Relaxed surfaces of MgSc2S3 (Immm)

Miller indices refer to the conventional cell with roughly a = 3.7 Å, b = 5.2 Å, c = 11.0 Å. A slab's termination, or an adsorbate's site, needn't be the most stable one. Unless it was free, the lattice is the bulk crystal's, which may come from another functional.

A (103) slab (5 Mg, 15 S and 10 Sc atoms), relaxed in r2SCAN+rVV10:
30
Lattice="5.1927 0 0 -2.5964 7.793 0 0 0 25.3785" pbc="T T F"
S 0 2.567 7.303
S 2.596 0.013 7.361
S 2.596 5.247 7.426
Mg 0 0.04 7.567
Sc 2.596 2.617 7.678
Sc 0 5.158 7.684
Sc 2.596 0.027 10.048
Sc 0 2.694 9.961
Mg 2.596 5.237 10.038
S 0 0.011 10.067
S 0 5.259 10.139
S 2.596 2.68 10.172
S 2.596 5.24 12.641
Sc 0 0.054 12.713
S 2.596 0.14 12.738
S 0 2.69 12.689
Mg 2.596 2.69 12.689
Sc 0 5.327 12.665
S 0 0.122 15.239
S 2.596 2.7 15.206
Mg 2.596 0.143 15.34
S 0 5.369 15.311
Sc 2.596 5.353 15.331
Sc 0 2.686 15.417
Sc 0 0.222 17.695
Sc 2.596 2.763 17.701
Mg 0 5.341 17.812
S 2.596 0.133 17.952
S 2.596 5.367 18.018
S 0 2.814 18.075

A (010) slab (5 Mg, 15 S and 10 Sc atoms), relaxed in r2SCAN+rVV10:
30
Lattice="3.6408 0 0 0 11.1186 0 0 0 25.2854" pbc="T T F"
S 1.82 1.82 7.306
S 1.82 9.298 7.306
S 1.82 5.559 7.363
Mg 0 0 7.53
Sc 0 3.723 7.617
Sc 0 7.395 7.617
S 0 0 10.039
Sc 1.82 1.879 9.996
Mg 1.82 5.559 10.006
Sc 1.82 9.24 9.996
S 0 3.768 10.097
S 0 7.35 10.097
Mg 0 0 12.643
S 1.82 1.776 12.643
Sc 0 3.69 12.643
S 1.82 5.559 12.643
Sc 0 7.429 12.643
S 1.82 9.342 12.643
S 0 0 15.246
S 0 3.768 15.189
S 0 7.35 15.189
Sc 1.82 1.879 15.29
Mg 1.82 5.559 15.279
Sc 1.82 9.24 15.29
Sc 0 3.723 17.669
Sc 0 7.395 17.669
Mg 0 0 17.755
S 1.82 5.559 17.922
S 1.82 1.82 17.979
S 1.82 9.298 17.979
